Relaxed structures from a DFT study of interstitial H near the interface of SiO2 on the polar faces of 4H-SiC

They can include metastable forms and reference structures, such as a clean host or a free molecule. Learned potentials proposed many of the starting structures, and made any amorphous part.

A periodic cell (C91H9O63Si120, charge +1), relaxed in r2SCAN:
283
Lattice="11.0972 0 0 -0.4268 11.089 0 -0.8096 0.6209 25.9901" pbc="T T T"
C 4.931 1.643 0.63
C 4.06 4.627 0.552
C 3.173 7.628 0.626
C 7.962 1.044 0.724
C 1.002 5.296 0.713
C 6.154 6.855 0.689
C 8.274 9.027 0.687
C 10.848 0.111 0.75
C 1.889 2.377 0.757
C 10.02 3.054 0.769
C 7.034 3.894 0.766
C 9.197 6.065 0.802
C 0.187 8.291 0.791
C 5.304 9.818 0.775
C 2.316 10.563 0.751
Si 2.763 5.87 1.209
Si 6.599 2.175 1.341
Si 3.623 2.878 1.262
Si 5.755 5.133 1.319
Si 7.859 7.321 1.337
Si 4.882 8.09 1.337
Si 1.894 8.825 1.346
Si 7.035 10.322 1.267
Si 1.455 0.656 1.381
Si 0.609 3.573 1.379
Si 8.744 4.317 1.382
Si -0.217 6.588 1.422
Si 9.982 9.499 1.371
Si 4.034 11.043 1.356
Si 9.634 1.364 1.488
C 2.757 5.846 3.134
C 6.596 2.152 3.225
C 3.622 2.894 3.169
C 5.734 5.111 3.201
C 7.88 7.316 3.219
C 4.883 8.072 3.213
C 1.908 8.807 3.228
C 10.002 9.521 3.249
C 7.038 10.312 3.183
C 4.037 11.038 3.232
C 1.469 0.668 3.256
C 9.605 1.389 3.32
C 0.623 3.613 3.25
C 8.74 4.357 3.251
C -0.21 6.569 3.273
Si 5.315 3.383 3.849
Si 2.342 4.124 3.829
Si 4.457 6.344 3.834
Si 6.598 8.571 3.835
Si 6.174 0.429 3.859
Si 3.185 1.173 3.863
Si 0.211 1.896 3.919
Si 8.301 2.632 3.887
Si 10.449 4.845 3.889
Si 7.447 5.595 3.857
Si 1.499 7.077 3.857
Si 9.587 7.803 3.881
Si 3.611 9.309 3.866
Si 0.619 10.026 3.881
Si 8.729 10.751 3.896
C 6.172 0.417 5.749
C 5.316 3.38 5.743
C 2.345 4.125 5.733
C 7.446 5.596 5.743
C 4.457 6.343 5.73
C 1.496 7.074 5.747
C 6.594 8.565 5.731
C 3.186 1.171 5.759
C 0.203 1.899 5.789
C 8.299 2.632 5.765
C 10.446 4.85 5.764
C 9.588 7.806 5.762
C 3.611 9.304 5.757
C 0.623 10.03 5.771
C 8.727 10.756 5.773
Si 1.483 0.669 6.407
Si 9.581 1.396 6.389
Si 6.589 2.137 6.382
Si 3.615 2.892 6.392
Si 0.641 3.629 6.386
Si 8.731 4.361 6.376
Si 5.733 5.111 6.367
Si 2.765 5.845 6.388
Si -0.214 6.578 6.375
Si 7.869 7.328 6.366
Si 4.889 8.068 6.376
Si 1.91 8.799 6.394
Si 10.012 9.531 6.401
Si 7.018 10.278 6.397
Si 4.04 11.026 6.395
C 5.729 5.113 8.247
C -0.211 6.583 8.249
C 7.864 7.334 8.239
C 1.48 0.672 8.293
C 9.579 1.393 8.259
C 6.583 2.128 8.262
C 3.615 2.888 8.287
C 0.645 3.63 8.261
C 8.733 4.359 8.25
C 2.761 5.843 8.283
C 4.889 8.066 8.268
C 1.909 8.799 8.281
C 10.013 9.537 8.282
C 7.016 10.281 8.287
C 4.036 11.022 8.288
Si 6.994 3.86 8.846
Si 9.164 6.116 8.835
Si 7.876 0.919 8.921
Si 4.884 1.654 8.946
Si 1.911 2.403 8.932
Si 10.04 3.108 8.858
Si 4.035 4.611 8.926
Si 1.054 5.348 8.919
Si 6.166 6.833 8.896
Si 3.19 7.568 8.924
Si 0.199 8.303 8.908
Si 8.298 9.048 8.91
Si 5.311 9.786 8.928
Si 2.332 10.525 8.922
Si -0.663 11.268 8.914
C 10.051 3.098 10.719
C 6.985 3.85 10.696
C 9.162 6.121 10.683
C 7.878 0.924 10.831
C 1.907 2.412 10.837
C 4.038 4.612 10.832
C 1.051 5.345 10.828
C 6.167 6.831 10.793
C 3.192 7.569 10.83
C 0.193 8.297 10.798
C 8.296 9.047 10.803
C 5.309 9.785 10.831
C 2.326 10.526 10.809
C -0.668 11.276 10.805
C 4.88 1.653 10.873
Si 8.732 4.357 11.116
Si 1.471 0.677 11.42
Si 5.771 5.095 11.403
Si -0.258 6.564 11.411
Si 7.882 7.301 11.401
Si 1.896 8.801 11.43
Si 10.013 9.545 11.408
Si 7.02 10.281 11.449
Si 9.586 1.428 11.462
Si 6.606 2.165 11.461
Si 3.6 2.904 11.51
Si 0.604 3.624 11.469
Si 2.763 5.845 11.469
Si 4.901 8.062 11.474
Si 4.02 10.999 11.486
C 8.737 4.341 12.84
C 1.474 0.679 13.277
C 5.813 5.082 13.285
C -0.287 6.536 13.314
C 7.899 7.273 13.3
C 1.876 8.798 13.306
C 10.014 9.561 13.279
C 7.019 10.28 13.338
C 9.582 1.455 13.441
C 6.618 2.175 13.397
C 0.564 3.629 13.425
C 2.78 5.859 13.378
C 4.917 8.055 13.419
C 4.016 10.98 13.406
C 3.581 2.923 13.474
Si 7.635 5.44 13.815
Si 8.354 2.88 13.897
Si 10.193 4.795 13.869
Si 4.551 6.299 13.939
Si 1.418 7.075 13.913
Si 9.594 7.818 13.866
Si 0.616 10.047 13.9
Si 8.727 10.781 13.942
Si 6.164 0.425 13.971
Si 3.163 1.149 13.97
Si 0.223 1.876 14.005
Si 5.346 3.412 13.975
Si 6.66 8.529 13.978
Si 3.555 9.217 14.043
Si 2.244 4.196 14.064
C 8.717 4.409 15.165
H 1.259 7.15 15.361
O 9.535 7.955 15.499
O 0.672 10.216 15.549
O 6.035 0.41 15.588
O 2.961 1.032 15.604
O 5.508 3.619 15.61
O 4.78 6.16 15.573
O 6.984 8.572 15.614
O 8.73 10.531 15.577
O 0.426 1.664 15.669
O 1.988 4.475 15.691
O 3.328 8.938 15.664
Si 8.482 9.019 16.143
Si 1.533 0.552 16.227
H 8.697 4.45 16.251
Si 5.182 4.908 16.532
Si 6.206 0.737 17.142
H 10.394 1.73 17.102
Si 2.403 5.13 17.122
O 2.437 6.744 17.123
Si 3.075 8.242 17.12
O 7.439 1.771 17.288
O 3.881 4.558 17.434
O 4.879 1.462 17.75
O 6.269 5.279 17.668
O 8.745 8.977 17.715
O 1.656 0.432 17.832
O 4.533 8.171 17.806
O 6.058 10.407 17.889
O 10.007 1.529 17.968
O 2.084 9.107 18.07
Si 8.582 2.139 18.364
O 1.526 4.593 18.388
O 8.694 3.762 18.509
O 8.935 6.479 18.669
Si 5.567 9.062 18.653
Si 8.384 7.986 18.932
Si 1.475 10.334 18.931
O 6.775 8.068 19.064
Si 4.571 2.205 19.156
O 3.004 2.585 19.323
Si 5.871 5.039 19.258
O 5.489 3.481 19.438
Si 8.677 5.078 19.45
O 0.052 10.034 19.631
Si 1.892 3.675 19.678
H 4.816 5.928 19.738
O 8.116 1.434 19.751
O 4.844 9.535 20.009
O 7.22 5.24 20.137
O 0.53 2.985 20.223
O 2.493 10.671 20.17
O 4.983 1.145 20.295
O 9.066 8.556 20.274
O 9.792 4.867 20.603
Si 4.044 10.755 20.674
Si 10.079 9.699 20.786
O 2.441 4.599 20.968
Si 8.62 1.143 21.249
Si -0.581 3.578 21.254
O 9.217 10.973 21.29
O 9.467 2.462 21.701
O 1.102 6.711 21.778
Si 1.542 5.211 22.143
O -0.213 9.055 22.052
O 7.317 0.915 22.2
O 4.472 10.675 22.24
O 0.308 4.223 22.492
Si 0.21 7.686 22.743
Si 5.592 11.521 23.064
O 10.008 6.799 23.18
O 5.215 1.595 23.831
O 2.209 5.409 23.766
O 1.163 7.926 24.037
O 8.868 4.464 24.09
O 4.013 3.711 24.169
O 9.775 2.035 24.302
O 4.969 6.008 24.271
O 3.933 8.216 24.257
O 6.675 8.224 24.283
O 2.382 10.138 24.329
O 8.69 10.382 24.317
O 6.134 10.637 24.294
O -0.012 11.224 24.324
O 2.597 1.594 24.357
H 1.376 5.53 24.374
Si 9.626 5.874 24.441
Si 4.052 2.208 24.737
Si 3.672 5.144 24.729
Si 5.299 7.525 24.817
Si 2.448 8.596 24.777
Si 7.303 9.671 24.826
Si 1.481 11.329 24.903
Si 9.623 11.624 24.877
Si 8.807 3.118 25.037
O 0.015 5.666 25.22
O 7.452 2.143 25.311
O 8.631 6.768 25.349
H 1.007 2.99 25.652
H 6.261 4.505 25.66
H -0.641 8.875 25.686
H 4.464 10.449 25.673

A periodic cell (C91H9O63Si120, charge +1), relaxed in r2SCAN:
283
Lattice="11.0972 0 0 -0.4268 11.089 0 -0.8096 0.6209 25.9901" pbc="T T T"
H 1.709 5.748 0.36
C 4.094 4.626 0.514
C 0.721 5.233 0.539
C 4.923 1.629 0.636
C 3.183 7.644 0.637
C 10.84 0.115 0.745
C 7.941 1.027 0.737
C 1.89 2.38 0.734
C 6.143 6.867 0.685
C 8.264 9.027 0.687
C 2.308 10.549 0.739
C 9.982 3.035 0.761
C 7.031 3.869 0.766
C 9.11 6.062 0.787
C 0.173 8.289 0.776
C 5.299 9.827 0.768
Si 3.626 2.881 1.239
Si 5.786 5.125 1.3
Si 3.081 5.936 1.301
Si 7.828 7.333 1.348
Si 4.905 8.115 1.336
Si 1.878 8.823 1.347
Si 7.028 10.322 1.269
Si 1.451 0.654 1.363
Si 6.584 2.16 1.351
Si 0.58 3.53 1.356
Si 8.724 4.304 1.386
Si 10.787 6.602 1.381
Si 9.971 9.506 1.362
Si 4.021 11.041 1.353
Si 9.615 1.355 1.485
C 2.761 5.84 3.128
C 1.466 0.667 3.243
C 6.589 2.148 3.232
C 3.622 2.893 3.155
C 0.619 3.611 3.228
C 5.737 5.111 3.193
C -0.225 6.561 3.239
C 7.871 7.32 3.226
C 4.882 8.075 3.214
C 1.9 8.805 3.223
C 9.997 9.52 3.243
C 7.03 10.311 3.185
C 4.03 11.032 3.23
C 9.598 1.386 3.318
C 8.733 4.352 3.252
Si 5.312 3.381 3.847
Si 2.34 4.104 3.816
Si 4.483 6.35 3.85
Si 1.482 7.081 3.837
Si 6.597 8.577 3.845
Si 6.167 0.426 3.862
Si 3.181 1.171 3.855
Si 0.206 1.891 3.91
Si 8.295 2.627 3.889
Si 10.442 4.839 3.876
Si 7.447 5.594 3.859
Si 9.579 7.804 3.876
Si 3.604 9.309 3.867
Si 0.611 10.029 3.876
Si 8.723 10.75 3.896
C 6.168 0.415 5.75
C 5.312 3.38 5.74
C 2.342 4.124 5.719
C 7.444 5.594 5.743
C 4.456 6.343 5.732
C 1.49 7.069 5.727
C 6.591 8.565 5.736
C 3.183 1.171 5.752
C 0.2 1.898 5.781
C 8.296 2.63 5.764
C 10.444 4.848 5.752
C 9.587 7.804 5.755
C 3.606 9.302 5.754
C 0.62 10.029 5.765
C 8.724 10.753 5.772
Si 1.48 0.668 6.404
Si 9.578 1.394 6.387
Si 6.586 2.135 6.382
Si 3.612 2.89 6.388
Si 0.637 3.627 6.379
Si 8.729 4.358 6.374
Si 5.734 5.106 6.37
Si 2.759 5.842 6.381
Si -0.218 6.575 6.369
Si 7.867 7.326 6.367
Si 4.886 8.071 6.38
Si 1.905 8.797 6.388
Si 10.01 9.53 6.399
Si 7.016 10.278 6.401
Si 4.036 11.025 6.394
C 8.733 4.358 8.246
C 5.727 5.112 8.245
C -0.212 6.581 8.241
C 7.864 7.333 8.237
C 1.478 0.67 8.288
C 9.578 1.392 8.255
C 6.581 2.127 8.26
C 3.612 2.886 8.282
C 0.644 3.629 8.253
C 2.758 5.842 8.274
C 4.887 8.065 8.267
C 1.906 8.795 8.274
C 10.011 9.534 8.278
C 7.015 10.281 8.287
C 4.034 11.021 8.285
Si 6.994 3.858 8.845
Si 9.163 6.114 8.833
Si 7.875 0.919 8.923
Si 4.882 1.653 8.945
Si 1.909 2.401 8.929
Si 10.04 3.107 8.856
Si 4.033 4.609 8.923
Si 1.052 5.346 8.915
Si 6.166 6.832 8.897
Si 3.188 7.566 8.922
Si 0.197 8.301 8.906
Si 8.297 9.047 8.911
Si 5.309 9.786 8.929
Si 2.33 10.523 8.92
Si -0.664 11.266 8.913
C 10.051 3.096 10.715
C 6.985 3.849 10.693
C 9.162 6.12 10.68
C 7.878 0.923 10.83
C 1.907 2.41 10.832
C 4.037 4.61 10.827
C 1.051 5.343 10.822
C 6.167 6.831 10.79
C 3.192 7.568 10.825
C 0.193 8.296 10.794
C 8.296 9.046 10.802
C 5.309 9.785 10.83
C 2.326 10.524 10.805
C -0.668 11.275 10.802
C 4.88 1.651 10.87
Si 8.733 4.355 11.115
Si 1.472 0.675 11.419
Si 5.771 5.093 11.401
Si -0.258 6.562 11.409
Si 7.882 7.3 11.401
Si 1.896 8.8 11.43
Si 10.014 9.543 11.408
Si 9.587 1.426 11.463
Si 6.606 2.164 11.462
Si 3.6 2.902 11.51
Si 0.604 3.623 11.467
Si 2.764 5.844 11.466
Si 4.901 8.061 11.475
Si 7.02 10.28 11.452
Si 4.021 10.998 11.488
C 8.739 4.339 12.838
C 1.476 0.678 13.275
C 5.815 5.08 13.28
C -0.285 6.535 13.31
C 7.9 7.272 13.297
C 1.878 8.797 13.303
C 10.016 9.559 13.276
C 7.02 10.28 13.339
C 9.584 1.453 13.44
C 6.619 2.176 13.393
C 0.565 3.627 13.42
C 2.782 5.859 13.371
C 4.919 8.055 13.416
C 4.018 10.98 13.408
C 3.582 2.921 13.471
Si 7.636 5.438 13.814
Si 8.355 2.879 13.897
Si 10.195 4.794 13.867
Si 4.554 6.298 13.938
Si 1.42 7.073 13.911
Si 9.596 7.816 13.864
Si 0.618 10.046 13.9
Si 8.729 10.779 13.944
Si 6.166 0.427 13.976
Si 3.163 1.147 13.975
Si 0.226 1.874 14.006
Si 5.347 3.412 13.975
Si 6.662 8.527 13.98
Si 3.556 9.216 14.045
Si 2.247 4.195 14.058
C 8.718 4.408 15.163
H 1.26 7.147 15.358
O 9.539 7.951 15.495
O 0.672 10.213 15.546
O 6.044 0.432 15.592
O 2.958 1.027 15.607
O 5.511 3.622 15.607
O 4.791 6.162 15.567
O 6.99 8.568 15.613
O 8.735 10.525 15.577
O 0.43 1.661 15.667
O 1.994 4.478 15.676
O 3.328 8.941 15.663
Si 8.489 9.014 16.148
Si 1.532 0.546 16.237
H 8.698 4.449 16.249
Si 5.187 4.911 16.535
H 10.399 1.747 17.103
Si 2.402 5.13 17.114
O 2.445 6.746 17.108
Si 3.082 8.243 17.124
Si 6.215 0.746 17.153
O 7.44 1.787 17.309
O 3.882 4.563 17.426
O 6.278 5.282 17.664
O 8.762 8.966 17.717
O 4.88 1.45 17.767
O 4.544 8.178 17.799
O 1.22 11.505 17.84
O 6.082 10.405 17.873
O 10.008 1.523 17.96
O 2.09 9.103 18.076
O 1.506 4.583 18.349
Si 8.597 2.15 18.379
O 8.721 3.771 18.521
Si 5.584 9.065 18.644
O 8.957 6.48 18.696
Si 8.398 7.985 18.945
Si 1.48 10.324 18.948
O 6.786 8.066 19.056
Si 4.565 2.216 19.164
O 3.005 2.61 19.314
Si 5.888 5.04 19.26
O 5.504 3.481 19.426
Si 8.704 5.077 19.48
Si 1.886 3.706 19.671
H 4.833 5.929 19.736
O 0.074 10.01 19.674
O 8.142 1.444 19.768
O 4.863 9.553 19.994
O 7.234 5.239 20.143
O 0.533 2.989 20.208
O 2.509 10.67 20.174
O 4.977 1.163 20.315
O 9.06 8.571 20.288
O 9.803 4.866 20.644
Si 4.06 10.762 20.675
Si 10.089 9.689 20.826
O 2.412 4.664 20.909
Si 8.658 1.159 21.263
Si -0.526 3.591 21.287
O 9.242 10.98 21.312
O 9.51 2.467 21.72
O 1 6.694 21.801
O -0.25 9.036 22.114
O 7.346 0.925 22.209
Si 1.613 5.243 22.197
O 4.505 10.659 22.237
O 0.378 4.207 22.514
Si 0.118 7.627 22.78
Si 5.611 11.533 23.052
O 9.84 6.814 23.161
O 2.49 5.52 23.544
O 5.217 1.601 23.802
O 8.614 4.438 24.051
O 1.045 7.851 24.124
O 4.07 3.701 24.235
O 6.627 8.28 24.247
O 9.72 2.049 24.304
O 5.084 5.985 24.303
O 3.879 8.134 24.261
O 2.317 10.066 24.309
O 8.688 10.385 24.324
O 6.137 10.687 24.32
O -0.024 11.268 24.316
O 2.63 1.55 24.353
Si 9.367 5.861 24.365
Si 3.678 5.186 24.59
Si 4.07 2.196 24.736
Si 5.298 7.519 24.799
Si 2.388 8.522 24.751
Si 7.289 9.691 24.821
Si 1.477 11.304 24.882
Si 9.606 11.644 24.866
Si 8.723 3.114 25.021
O -0.361 5.487 25.191
O 7.397 2.12 25.33
O 8.423 6.77 25.324
H 1.005 3.003 25.628
H 6.245 4.484 25.662
H -0.653 8.892 25.67
H 4.46 10.448 25.665

A periodic cell (C91H9O63Si120, charge +1), relaxed in r2SCAN:
283
Lattice="11.0972 0 0 -0.4268 11.089 0 -0.8096 0.6209 25.9901" pbc="T T T"
C 4.046 4.621 0.516
C 4.918 1.629 0.633
C 3.157 7.617 0.62
C 10.836 0.103 0.746
C 7.946 1.033 0.726
C 1.876 2.369 0.749
C 6.14 6.85 0.685
C 8.261 9.019 0.685
C 2.304 10.551 0.743
C 10.002 3.048 0.757
C 7.019 3.882 0.76
C 0.988 5.289 0.762
C 9.177 6.055 0.804
C 0.172 8.283 0.787
C 5.289 9.808 0.768
Si 3.616 2.879 1.243
Si 2.777 5.859 1.201
Si 6.581 2.166 1.341
Si 5.732 5.121 1.297
Si 7.837 7.317 1.336
Si 4.869 8.081 1.329
Si 1.883 8.815 1.341
Si 7.018 10.312 1.264
Si 1.445 0.645 1.373
Si 0.591 3.544 1.386
Si 8.722 4.305 1.38
Si -0.243 6.592 1.427
Si 9.966 9.494 1.368
Si 4.021 11.035 1.353
Si 9.619 1.352 1.484
C 2.742 5.836 3.126
C 1.456 0.66 3.249
C 6.583 2.144 3.223
C 3.608 2.888 3.158
C 0.608 3.603 3.248
C 8.725 4.348 3.246
C 5.719 5.103 3.188
C 7.866 7.309 3.216
C 4.868 8.064 3.207
C 1.894 8.798 3.222
C 9.989 9.513 3.245
C 7.023 10.304 3.179
C 4.023 11.028 3.229
C 9.591 1.382 3.315
C -0.227 6.561 3.271
Si 5.3 3.377 3.842
Si 2.332 4.114 3.823
Si 4.445 6.336 3.827
Si 6.583 8.564 3.831
Si 6.159 0.421 3.856
Si 3.174 1.167 3.856
Si 0.198 1.884 3.916
Si 8.286 2.624 3.885
Si 10.432 4.836 3.887
Si 7.429 5.587 3.851
Si 1.487 7.069 3.852
Si 9.57 7.798 3.881
Si 3.597 9.301 3.862
Si 0.607 10.019 3.877
Si 8.714 10.743 3.892
C 6.16 0.41 5.745
C 5.302 3.374 5.737
C 2.332 4.119 5.727
C 7.432 5.589 5.737
C 4.444 6.336 5.723
C 1.483 7.067 5.74
C 6.581 8.558 5.727
C 3.173 1.165 5.753
C 0.19 1.892 5.785
C 8.287 2.626 5.761
C 10.433 4.843 5.76
C 9.575 7.8 5.759
C 3.598 9.297 5.752
C 0.611 10.023 5.766
C 8.714 10.749 5.769
Si 1.471 0.662 6.403
Si 9.568 1.389 6.386
Si 6.576 2.131 6.377
Si 3.603 2.885 6.387
Si 0.629 3.622 6.382
Si 8.717 4.354 6.372
Si 5.72 5.104 6.362
Si 2.752 5.838 6.383
Si -0.227 6.572 6.372
Si 7.855 7.321 6.362
Si 4.875 8.062 6.371
Si 1.898 8.793 6.39
Si 10 9.526 6.397
Si 7.005 10.272 6.394
Si 4.027 11.02 6.39
C 8.721 4.354 8.245
C 5.717 5.108 8.241
C -0.223 6.578 8.244
C 7.853 7.328 8.234
C 1.469 0.667 8.288
C 9.567 1.388 8.254
C 6.572 2.123 8.257
C 3.603 2.882 8.282
C 0.634 3.625 8.256
C 2.749 5.838 8.277
C 4.877 8.06 8.263
C 1.897 8.793 8.276
C 10.001 9.531 8.278
C 7.005 10.276 8.282
C 4.025 11.017 8.283
Si 6.983 3.854 8.841
Si 9.152 6.111 8.831
Si 7.864 0.914 8.918
Si 4.873 1.649 8.941
Si 1.9 2.398 8.928
Si 10.029 3.103 8.854
Si 4.024 4.605 8.921
Si 1.043 5.343 8.915
Si 6.155 6.828 8.892
Si 3.179 7.562 8.92
Si 0.188 8.298 8.904
Si 8.287 9.042 8.906
Si 5.299 9.78 8.924
Si 2.321 10.52 8.918
Si -0.674 11.262 8.911
C 10.041 3.093 10.714
C 6.975 3.846 10.691
C 9.152 6.117 10.678
C 7.868 0.92 10.826
C 1.897 2.407 10.832
C 4.027 4.608 10.826
C 1.041 5.341 10.823
C 6.156 6.827 10.788
C 3.182 7.565 10.825
C 0.183 8.293 10.793
C 8.286 9.043 10.799
C 5.299 9.781 10.826
C 2.316 10.522 10.804
C -0.678 11.272 10.801
C 4.87 1.648 10.868
Si 8.722 4.353 11.112
Si 1.462 0.673 11.416
Si 5.761 5.09 11.398
Si -0.268 6.559 11.407
Si 7.872 7.297 11.398
Si 1.886 8.797 11.426
Si 10.003 9.541 11.405
Si 7.01 10.277 11.447
Si 9.576 1.424 11.459
Si 6.596 2.161 11.457
Si 3.59 2.899 11.506
Si 0.594 3.62 11.465
Si 2.753 5.841 11.464
Si 4.891 8.058 11.47
Si 4.011 10.995 11.483
C 8.728 4.338 12.836
C 1.466 0.676 13.273
C 5.804 5.079 13.279
C -0.296 6.533 13.309
C 7.89 7.27 13.295
C 1.867 8.795 13.301
C 10.006 9.557 13.274
C 7.01 10.278 13.335
C 9.573 1.452 13.436
C 6.609 2.174 13.39
C 0.555 3.625 13.42
C 2.771 5.856 13.372
C 4.909 8.052 13.413
C 4.009 10.978 13.403
C 3.572 2.92 13.469
Si 7.625 5.437 13.811
Si 8.344 2.877 13.893
Si 10.184 4.792 13.864
Si 4.543 6.297 13.934
Si 1.409 7.072 13.909
Si 9.585 7.815 13.862
Si 0.608 10.044 13.896
Si 8.718 10.778 13.938
Si 6.157 0.425 13.97
Si 3.154 1.146 13.967
Si 0.214 1.873 14.001
Si 5.337 3.41 13.971
Si 6.651 8.526 13.975
Si 3.546 9.214 14.039
Si 2.236 4.193 14.058
C 8.707 4.405 15.161
H 1.249 7.147 15.357
O 9.527 7.951 15.494
O 0.663 10.213 15.544
O 6.038 0.426 15.587
O 2.952 1.03 15.6
O 5.501 3.619 15.605
O 4.778 6.16 15.566
O 6.977 8.569 15.61
O 8.723 10.527 15.573
O 0.418 1.661 15.664
O 1.983 4.475 15.682
O 3.319 8.94 15.658
Si 8.476 9.016 16.141
Si 1.525 0.549 16.225
H 8.687 4.447 16.246
Si 5.177 4.909 16.529
Si 6.207 0.746 17.145
H 10.39 1.737 17.103
Si 2.395 5.13 17.116
O 2.434 6.746 17.112
Si 3.071 8.243 17.116
O 7.435 1.784 17.304
O 3.875 4.561 17.427
O 6.267 5.279 17.662
O 8.744 8.975 17.711
O 1.648 0.428 17.828
O 4.874 1.46 17.752
O 4.533 8.175 17.793
O 6.065 10.41 17.878
O 10.004 1.532 17.968
O 2.083 9.107 18.069
Si 8.587 2.153 18.375
O 1.511 4.593 18.37
O 8.707 3.775 18.517
Si 5.566 9.066 18.641
O 8.94 6.489 18.689
Si 8.38 7.994 18.936
Si 1.472 10.333 18.931
O 6.77 8.07 19.057
Si 4.558 2.213 19.154
O 2.993 2.594 19.309
Si 5.869 5.041 19.255
O 5.484 3.484 19.431
Si 8.682 5.085 19.467
O 0.051 10.03 19.634
Si 1.888 3.695 19.675
H 4.817 5.934 19.73
O 8.128 1.455 19.768
O 4.838 9.544 19.991
O 7.216 5.242 20.137
O 0.526 3.003 20.224
O 2.489 10.673 20.17
O 4.971 1.155 20.297
O 9.047 8.583 20.279
O 9.784 4.881 20.633
Si 4.043 10.761 20.667
Si 10.076 9.712 20.791
O 2.442 4.62 20.938
Si 8.638 1.168 21.264
Si -0.554 3.606 21.279
O 9.234 10.995 21.303
O 9.487 2.483 21.721
O 1.086 6.71 21.757
O -0.225 9.054 22.058
O 7.331 0.928 22.211
Si 1.619 5.233 22.182
O 4.486 10.666 22.228
O 0.344 4.249 22.508
Si 0.209 7.673 22.717
Si 5.599 11.517 23.056
O 9.979 6.794 23.151
O 2.346 5.461 23.651
O 5.212 1.572 23.834
O 8.812 4.441 24.065
O 1.112 7.892 24.058
O 4.059 3.697 24.196
O 9.754 2.027 24.301
O 5.013 5.989 24.282
O 3.913 8.185 24.254
O 6.669 8.217 24.281
O 2.35 10.103 24.312
O 8.688 10.366 24.318
O 6.133 10.63 24.289
O -0.021 11.23 24.318
O 2.603 1.575 24.355
Si 9.499 5.877 24.359
Si 3.642 5.158 24.636
Si 4.055 2.199 24.738
H 0.771 5.623 24.707
Si 5.292 7.507 24.808
Si 2.424 8.562 24.765
Si 7.294 9.663 24.823
Si 1.477 11.313 24.892
Si 9.614 11.614 24.872
Si 8.776 3.095 25.034
O -0.069 5.659 25.226
O 7.428 2.128 25.312
O 8.603 6.757 25.344
H 0.992 2.976 25.643
H 6.234 4.489 25.655
H -0.657 8.869 25.681
H 4.45 10.44 25.665
